Relaxed structures: amorphous Ga25Se66Te9

A learned potential made each cell by melting and quenching, and DFT then relaxed it at 0 K.

A cell of the glass, with its volume free (Ga24Se64Te9), relaxed in r2SCAN+rVV10:
97
Lattice="13.9869 0 0 0 13.9869 0 0 0 13.9869" pbc="T T T"
Se 11.032 1.48 0.138
Se 2.22 3.658 0.228
Ga 12.963 11.838 0.178
Se 10.549 11.769 0.351
Ga 8.827 2.456 0.547
Te 7.452 5.465 0.575
Te 3.265 1.403 0.816
Se 12.366 6.605 0.824
Ga 2.688 10.74 1.514
Se 7.496 0.75 1.556
Se 3.489 8.481 1.617
Se 12.832 4.499 1.866
Se 9.211 4.356 2.038
Se 0.237 10.931 2.127
Te 5.37 2.898 2.327
Se 11.951 8.161 2.454
Se 4.158 12.329 2.484
Te 7.982 11.095 2.617
Se 0.884 4.676 2.934
Se 4.152 4.979 3.086
Se 0.917 1.201 3.199
Se 9.721 7.664 3.308
Se 5.97 9.686 3.321
Ga 0.191 12.921 3.502
Se 6.567 7.403 3.625
Se 11.714 13.391 3.595
Te 11.892 1.772 4.7
Se 8.186 12.532 4.682
Ga 3.781 12.274 4.806
Se 8.054 4.845 4.898
Se 11.914 5.392 4.897
Te 7.737 2.368 5.13
Se 11.892 10.087 5.069
Se 3.41 4.27 5.231
Se 1.516 8.149 5.218
Ga 10.432 12.049 5.241
Ga 1.928 0.798 5.33
Se 0.08 4.384 5.253
Se 4.413 0.571 5.384
Ga 10.163 8.406 5.53
Se 1.402 12.289 5.492
Se 5.668 7.505 5.942
Ga 1.905 5.953 6.076
Se 9.935 1.783 6.298
Se 4.908 10.843 6.399
Se 8.456 9.249 6.87
Se 7.182 5.93 6.985
Te 11.912 6.793 7.009
Ga 13.13 10.422 7.172
Se 1.189 9.182 7.323
Se 1.612 1.505 7.552
Se 10.408 12.647 7.602
Se 12.776 12.791 7.57
Ga 3.738 0.397 7.723
Se 6.029 4.059 7.945
Se 7.164 0.08 8.146
Se 3.667 11.792 8.199
Se 12.746 3.298 8.261
Se 2.143 5.572 8.444
Ga 9.781 10.357 8.461
Se 5.072 7.912 8.638
Te 10.883 4.917 8.823
Se 5.421 1.354 9.14
Se 11.917 9.453 9.149
Ga 4.554 5.56 9.201
Ga 0.527 4.092 9.689
Se 8.335 6.6 10.15
Se 1.021 12.092 10.114
Ga 7.238 12.666 10.104
Ga 6.824 8.445 10.244
Se 2.108 8.535 10.444
Se 8.351 10.517 10.429
Se 4.867 12.166 10.46
Ga 12.867 11.203 10.637
Se 11.669 13.366 10.763
Se 1.388 2.014 10.876
Ga 0.081 13.958 11.291
Se 4.227 4.987 11.463
Se 0.009 5.416 11.599
Se 8.216 0.325 11.707
Te 10.177 6.823 11.925
Ga 3.433 7.176 11.871
Se 5.552 8.395 12.378
Ga 4.809 10.667 12.431
Ga 1.39 9.427 12.46
Se 4.596 1.015 12.655
Se 11.935 3.159 12.66
Ga 0.357 3.278 12.698
Se 7.853 3.774 12.733
Se 13.01 9.871 12.685
Ga 10.312 13.521 12.776
Se 2.629 11.386 13.175
Ga 6.564 13.899 13.511
Se 6.621 11.53 13.643
Se 0.146 13.877 13.684
Se 8.792 7.653 13.804
Se 2.026 7.51 13.968

A cell of the glass, with its volume free (Ga26Se68Te9), relaxed in r2SCAN+rVV10:
103
Lattice="14.403 0 0 0 14.403 0 0 0 14.403" pbc="T T T"
Se 6.732 5.381 0.032
Se 0.166 5.366 0.087
Se 7.857 9.188 0.178
Ga 12.322 12.821 0.249
Ga 4.318 6.12 0.376
Ga 3.756 2.71 0.506
Se 13.983 9.222 0.516
Se 10.623 0.063 0.576
Ga 11.579 9.25 0.614
Se 7.383 12.842 0.889
Se 4.116 8.373 1.036
Se 10.903 3.982 1.3
Se 4.293 0.592 1.448
Se 3.449 4.56 1.914
Se 14.003 1.376 2.036
Ga 11.634 1.798 1.983
Se 13.532 12.143 2.209
Se 0.17 7.499 2.773
Te 6.893 9.88 2.81
Se 10.76 9.086 2.88
Se 6.916 3.034 3.051
Se 10.008 11.292 3.098
Se 2.711 11.271 3.159
Se 10.562 4.981 3.405
Se 7.871 7.653 3.541
Se 0.307 3.726 3.578
Se 10.188 1.178 3.888
Se 11.946 12.408 3.89
Ga 8.994 3.319 4.107
Se 6.026 6.23 4.154
Se 14.047 9.241 4.28
Te 4.506 12.537 4.352
Se 3.651 1.319 4.579
Te 1.051 5.906 4.774
Ga 5.9 1.958 4.902
Se 4.306 7.538 5.039
Se 13.744 0.318 5.337
Te 1.868 9.889 5.275
Te 6.189 10.57 5.473
Se 7.191 0.108 5.815
Ga 11.632 1.412 5.785
Ga 14.391 2.716 5.762
Se 10.359 9.424 6.345
Se 12.266 3.516 6.606
Se 8.582 3.682 6.647
Se 6.175 3.744 6.723
Ga 2.832 0.902 6.776
Se 13.875 6.325 6.82
Se 10.261 7.135 6.945
Se 1.988 13.049 6.996
Se 1.727 2.936 7.341
Ga 8.524 1.308 7.396
Se 4.495 8.074 7.38
Se 10.561 0.053 7.503
Se 7.976 7.4 7.465
Ga 14.188 13.731 7.524
Se 5.749 13.025 7.748
Te 0.775 8.248 7.883
Se 12.92 11.723 7.969
Se 9.965 10.327 8.442
Se 2.837 6.874 8.541
Se 4.413 0.42 8.607
Ga 5.719 2.437 8.783
Se 8.097 8.931 9.228
Se 13.964 0.894 9.438
Ga 11.525 1.31 9.4
Se 4.905 11.275 9.392
Se 10.805 3.556 9.615
Se 7.668 1.357 9.66
Se 3.864 3.441 9.828
Te 2.216 11.477 9.774
Se 13.632 11.41 10.19
Se 0.558 4.476 10.393
Se 7.24 5.109 10.504
Te 12.924 5.946 10.458
Ga 8.805 3.235 10.868
Ga 13.243 13.625 11.08
Se 10.842 14.066 11.116
Se 13.9 8.097 11.379
Se 8.054 11.641 11.369
Ga 5.082 4.457 11.526
Ga 5.784 12.275 11.461
Se 5.866 8.162 11.606
Se 5.314 0.168 12.002
Se 9.879 7.542 11.967
Te 2.512 9.917 12.07
Ga 7.607 6.721 12.328
Se 3.46 6.029 12.451
Ga 1.464 4.616 12.664
Se 12.725 2.815 12.811
Ga 10.907 1.322 12.909
Se 2.096 2.275 13.128
Se 8.916 2.546 13.096
Se 4.388 11.306 13.306
Se 14.262 13.553 13.284
Se 5.868 3.306 13.549
Se 10.971 11.085 13.545
Ga 13.543 7.262 13.572
Ga 5.588 9.18 13.726
Ga 8.442 11.391 13.683
Ga 14.308 1.572 14.05
Se 11.018 7.042 14.008
Ga 5.719 14.108 14.236

A cell of the glass, with its volume free (Ga24Se64Te9), relaxed in r2SCAN+rVV10:
97
Lattice="14.1728 0 0 0 14.1728 0 0 0 14.1728" pbc="T T T"
Se 10.496 8.793 0.005
Ga 5.001 2.731 0.102
Se 7.39 3.268 0.171
Ga 11.823 5.38 0.233
Ga 0.207 3.235 0.378
Se 6.541 9.203 0.522
Te 7.978 11.327 0.821
Se 12.342 13.247 1.044
Se 2.466 7.935 1.133
Ga 13.713 11.36 1.21
Se 1.291 1.205 1.352
Se 0.711 4.786 2.083
Se 4.49 3.228 2.328
Ga 11.124 8.069 2.317
Se 1.72 11.588 2.254
Se 11.133 5.75 2.526
Ga 13.539 0.415 2.592
Ga 2.145 3.034 2.806
Se 12.954 9.595 2.804
Se 8.557 0.976 3.066
Te 1.566 9.201 3.067
Se 4.838 12.568 3.2
Se 7.109 6.147 3.268
Se 6.888 11.399 3.328
Se 5.349 7.675 3.632
Se 12.174 2.146 3.654
Se 9.329 9.062 3.766
Te 8.656 3.284 4.131
Te 4.912 0.688 4.314
Se 11.174 12.302 4.253
Te 3.427 6.153 4.43
Ga 10.466 0.513 4.471
Se 0.425 13.896 4.714
Ga 8.596 7.057 4.999
Se 1.973 3.053 5.173
Ga 13.996 2.051 5.384
Ga 9.718 10.808 5.497
Se 12.374 6.657 5.603
Se 6.595 3.729 5.677
Ga 13.051 12.362 5.785
Se 0.05 10.327 5.88
Se 7.549 11.801 5.892
Se 10.285 5.658 6.03
Se 3.903 10.779 6.334
Se 9.712 0.831 6.688
Se 5.537 0.205 6.768
Se 7.091 7.777 6.833
Se 3.778 6.131 6.943
Ga 1.776 11.243 7.217
Se 13.321 2.834 7.504
Se 10.64 9.982 7.511
Se 1.849 7.279 7.729
Se 6.968 2.772 7.811
Se 12.667 7.534 7.799
Ga 11.68 1.277 7.934
Se 1.538 13.653 7.855
Ga 8.503 9.214 8.198
Se 12.748 13.12 8.194
Ga 3.759 0.342 8.3
Se 7.361 11.405 8.327
Ga 4.929 10.981 8.427
Se 8.632 4.213 8.747
Ga 7.358 6.215 8.77
Te 13.8 5.771 9.214
Te 10.331 12.924 9.259
Se 3.031 2.39 9.426
Se 1.118 10.492 9.487
Ga 2.596 8.557 9.706
Se 4.931 8.955 9.671
Se 5.162 5.905 9.76
Se 4.44 12.834 9.996
Se 10.651 1.103 10.147
Ga 1.993 12.649 10.133
Se 11.542 4.98 10.307
Se 8.37 7.907 10.256
Te 5.393 3.493 10.656
Se 11.964 8.975 10.705
Ga 10.604 7.075 10.882
Ga 2.413 1.491 11.69
Se 1.934 7.423 11.684
Se 10.473 11.736 11.705
Se 0.924 13.851 11.832
Se 7.675 14.065 12.362
Se 1.574 3.652 12.453
Te 6.922 5.076 12.631
Se 5.571 9.521 12.559
Se 4.02 4.533 12.716
Se 4.557 0.948 12.755
Ga 12.715 8.628 12.921
Se 3.716 10.914 12.993
Se 9.87 13.628 12.977
Se 14.148 10.561 13.147
Ga 2.064 9.226 13.241
Se 9.873 6.662 13.309
Se 12.136 3.107 13.788
Se 13.709 6.705 13.793
Se 6.332 13.078 14.118

A cell of the glass, with its volume free (Ga26Se68Te9), relaxed in r2SCAN+rVV10:
103
Lattice="14.32 0 0 0 14.32 0 0 0 14.32" pbc="T T T"
Ga 5.028 1.463 0.005
Ga 9.763 9.978 0.015
Se 13.759 12.676 0.082
Se 11.321 1.261 0.233
Ga 4.329 6.566 0.175
Se 11.071 6.706 0.202
Ga 4.247 10.28 0.277
Se 2.822 8.403 0.427
Se 2.824 12.181 0.386
Ga 11.458 13.24 0.528
Se 6.551 6.615 1.06
Te 10.51 4.441 1.23
Se 3.027 4.849 1.205
Se 6.706 2.809 1.261
Te 14.231 0.504 1.448
Te 13.482 9.733 1.553
Se 12.968 3.988 1.795
Se 3.417 1.479 1.959
Ga 4.69 3.663 2.345
Se 9.273 9.679 2.29
Se 5.692 10.366 2.261
Se 13.587 7.317 2.388
Se 8.072 13.632 2.377
Ga 5.807 8.015 2.794
Ga 6.673 1.15 3.007
Se 11.714 12.786 3.048
Ga 11.326 10.393 3.102
Se 9.463 5.41 3.39
Te 2.166 8.723 3.526
Se 4.564 0.139 3.56
Te 3.396 11.319 3.736
Ga 9.861 14.093 3.932
Se 11.025 1.861 4.071
Se 4.028 7.107 4.178
Se 0.789 12.151 4.363
Se 5.365 4.126 4.629
Ga 9.321 3.441 4.738
Se 0.789 4.824 4.68
Ga 13.367 7.688 4.77
Se 7.332 8.423 4.942
Se 0.962 0.104 5.149
Se 7.042 2.439 5.08
Se 11.4 9.087 5.16
Te 6.807 12.321 5.221
Se 12.922 5.4 5.303
Se 0.947 8.763 5.805
Se 7.758 6.26 5.975
Se 8.74 13.853 6.068
Se 5.414 9.077 6.242
Se 1.529 3.629 6.567
Se 11.048 1.429 6.827
Ga 0.463 12.761 6.777
Se 12.34 12.593 6.935
Se 9.986 3.59 7.075
Se 9.759 6.528 7.133
Ga 11.939 10.196 7.281
Te 6.352 11.024 7.591
Se 5.113 0.43 8.108
Se 9.649 10.116 8.068
Se 3.842 6.322 8.244
Se 1.991 11.9 8.273
Se 13.515 8.938 8.522
Se 3.948 2.439 8.595
Se 12.784 4.522 8.64
Te 1.269 5.15 8.624
Se 3.343 8.584 8.788
Ga 11.571 13.043 9.223
Se 10.805 1.042 9.405
Se 6.395 3.742 9.426
Ga 8.96 6.559 9.435
Ga 0.448 10.682 9.591
Se 0.465 1.44 9.676
Se 6.983 7.777 9.663
Se 9.815 11.527 9.916
Ga 12.697 2.518 9.975
Ga 5.486 6.001 10.09
Se 5.578 14.138 10.419
Se 8.712 4.283 10.455
Ga 5.012 2.141 10.815
Ga 12.446 5.619 10.78
Se 10.794 7.392 10.776
Se 13.143 12.153 10.842
Ga 3.536 8.697 11.234
Se 2.843 13.874 11.21
Se 0.22 6.642 11.303
Se 1.405 9.919 11.714
Te 0.211 14.289 11.729
Se 3.947 6.409 11.96
Se 11.997 3.638 12.121
Se 5.003 10.437 12.179
Ga 2.92 11.78 12.369
Se 7.942 5.087 12.543
Se 4.148 3.028 12.759
Ga 9.394 7.009 12.799
Se 8.249 9.061 12.813
Se 9.248 1.567 13.349
Se 0.563 5.957 13.51
Se 9.755 12.29 13.473
Se 5.907 13.706 13.562
Se 12.146 9.541 13.711
Ga 13.762 3.859 13.817
Se 1.021 1.985 13.996
Ga 8.168 14.002 14.197

A cell of the glass, with its volume free (Ga24Se64Te9), relaxed in r2SCAN+rVV10:
97
Lattice="14.0539 0 0 0 14.0539 0 0 0 14.0539" pbc="T T T"
Se 13.08 5.612 0.015
Se 7.138 13.023 0.004
Se 2.1 12.543 0.097
Ga 11.78 12.625 0.22
Se 10.729 0.722 0.64
Se 4.502 1.189 0.745
Te 10.905 6.95 0.677
Ga 7.727 3.596 1.061
Se 6.968 9.571 1.129
Ga 8.471 11.463 1.124
Ga 13.754 9.774 1.217
Se 2.116 4.338 1.315
Se 5.872 5.009 1.397
Se 8.113 7.595 1.616
Se 1.896 8.902 1.653
Ga 4.282 3.35 1.818
Se 9.905 4.393 1.856
Se 0.987 2.398 1.954
Se 13.154 11.957 2.03
Se 7.533 1.507 2.322
Se 12.009 8.391 2.398
Se 5.156 12.163 2.847
Ga 3.966 0.185 2.925
Ga 9.682 0.539 2.854
Se 9.242 12.232 3.315
Te 13.134 4.434 3.61
Te 1.101 6.332 3.705
Se 8.337 7.681 4.001
Se 5.128 9.168 4.036
Se 4.303 2.327 4.081
Se 2.181 13.124 4.127
Ga 9.801 3.864 4.294
Se 10.984 1.748 4.435
Ga 6.912 12.448 4.388
Ga 6.711 2.192 4.478
Se 0.278 0.384 4.553
Se 6.205 7.053 4.618
Se 11.464 5.458 5.223
Se 1.53 9.582 5.239
Se 7.727 4.127 5.401
Te 11.798 11.532 5.743
Se 7.231 0.28 5.776
Se 1.021 2.263 5.753
Se 3.765 9.67 5.914
Se 7.039 10.546 5.871
Se 0.635 7.5 5.968
Se 11.121 9.141 6.26
Se 4.324 4.406 6.858
Te 13.858 11.876 7.54
Se 8.386 11.739 7.598
Se 13.448 4.976 7.753
Se 3.605 13.996 7.759
Se 1.688 1.381 7.926
Se 10.519 2.183 7.9
Ga 9.72 9.748 8.094
Ga 5.934 3.695 8.423
Se 7.012 1.378 8.476
Ga 2.869 3.549 8.486
Se 7.779 8.255 8.563
Se 4.716 11.198 8.576
Se 12.383 6.632 9.047
Se 7.867 4.921 9.112
Se 3.954 7.505 9.15
Ga 6.883 10.523 9.101
Te 11.895 13.086 9.135
Se 12.383 1.671 9.184
Se 0 8.281 9.213
Ga 4.836 0.83 9.637
Se 0.959 4.584 9.567
Te 8.85 2.739 9.899
Ga 1.836 6.918 9.99
Se 11.062 10.331 10.045
Se 1.537 11.958 10.208
Se 4.375 3.125 10.345
Ga 3.771 11.468 10.731
Ga 7.948 8.092 11.027
Se 9.369 13.746 11.018
Ga 4.488 7.635 11.459
Se 10.309 7.596 11.494
Se 7.31 10.436 11.502
Ga 9.497 11.427 11.539
Se 4.96 13.499 11.573
Se 1.771 2.016 12.086
Se 9.723 5.344 12.14
Se 12.807 13.382 12.137
Se 6.516 6.679 12.243
Te 11.963 4.069 12.384
Se 2.392 6.562 12.389
Ga 0.671 11.9 12.385
Se 4.073 9.849 12.547
Se 13.791 9.634 12.808
Se 7.798 2.691 12.877
Ga 3.142 0.272 13.02
Ga 8.72 0.5 13.213
Ga 1.987 8.784 13.316
Te 13.941 1.585 13.69
Se 10.349 10.759 13.744

A cell of the glass, with its volume free (Ga26Se68Te9), relaxed in r2SCAN+rVV10:
103
Lattice="14.493 0 0 0 14.493 0 0 0 14.493" pbc="T T T"
Ga 9.791 5.302 0.151
Se 12.155 12.795 0.234
Se 0.597 5.265 0.326
Ga 14.491 13.538 0.425
Se 0.269 1.413 0.478
Se 7.458 4.457 0.478
Se 14.461 9.496 0.505
Se 11.583 3.672 0.591
Ga 7.289 6.982 0.639
Ga 12.232 10.351 0.856
Se 9.345 1.058 0.959
Se 7.421 12.509 1.186
Se 5.201 7.794 1.339
Se 3.635 4.147 1.499
Ga 4.726 2.079 1.594
Se 9.436 7.194 1.589
Ga 13.155 5.127 1.706
Te 3.292 14.312 2.056
Ga 10.606 2.415 2.45
Se 7.851 14.426 2.424
Ga 14.427 8.235 2.476
Se 2.103 7.048 2.648
Ga 12.186 13.271 2.688
Ga 14.449 1.79 2.774
Se 0.015 12.385 2.769
Ga 7.627 4.26 2.929
Se 12.41 7.07 2.878
Se 3.389 10.67 2.855
Se 11.47 10.074 3.137
Se 10.303 12.103 3.478
Se 12.272 1.021 3.632
Se 6.08 2.433 3.61
Se 13.949 3.992 3.704
Ga 4.47 4.323 3.736
Se 9.666 3.864 4.063
Se 6.243 6.013 4.101
Se 7.077 9.899 4.116
Se 5.05 13.98 4.086
Se 1.827 1.08 4.156
Ga 2.65 8.867 4.18
Ga 1.301 5.47 4.275
Ga 4.267 11.809 4.681
Se 0.26 9.265 4.842
Ga 0.791 13.501 4.81
Te 9.054 8.664 4.976
Se 2.87 4.245 5.486
Te 12.193 6.383 6.038
Se 0.211 7.133 5.982
Se 4.133 8.411 5.959
Se 6.247 11.151 6.031
Se 13.392 13.057 6.149
Te 7.073 13.732 6.165
Se 2.699 12.715 6.4
Ga 6.719 5.743 6.495
Se 7.424 3.371 6.957
Se 8.245 7.478 7.12
Te 12.863 0.792 7.28
Se 12.024 9.605 7.309
Se 4.179 1.56 7.569
Se 1.575 11.045 7.771
Se 4.647 5.636 7.951
Ga 3.124 9.001 7.976
Se 9.848 12.615 8.198
Se 5.675 14.368 8.27
Se 9.413 3.474 8.368
Ga 5.502 3.329 8.536
Se 12.255 5.909 8.552
Se 11.835 11.49 8.727
Se 9.429 1.341 9.133
Ga 11.981 8.173 9.229
Se 7.954 11.778 9.271
Se 5.022 9.459 9.511
Se 1.725 7.931 9.576
Se 7.655 6.171 9.768
Ga 5.469 7.028 9.817
Te 12.993 0.259 9.94
Se 1.496 11.603 10.166
Se 9.792 8.897 10.281
Se 0.712 1.238 10.723
Se 6.141 3.235 10.815
Ga 2.919 9.591 10.888
Te 2.609 4.613 11.022
Se 13.407 9.034 10.996
Se 4.381 13.992 11.126
Se 0.089 5.204 11.346
Se 8.429 1.227 11.375
Ga 2.016 13.864 11.39
Ga 8.801 7.05 11.63
Se 8.303 12.058 11.65
Te 11.317 10.316 11.825
Ga 4.706 1.704 11.912
Se 9.743 13.859 11.928
Se 4.592 6.167 11.984
Se 10.362 5.5 12.361
Se 2.734 2.84 12.798
Se 7.267 8.301 13.03
Se 14.398 6.731 13.112
Se 3.32 9.87 13.167
Se 1.513 12.554 13.34
Ga 4.786 8.111 13.539
Se 10.604 9.165 13.981
Se 6.002 1.219 14.106
Te 5.266 13.236 14.381
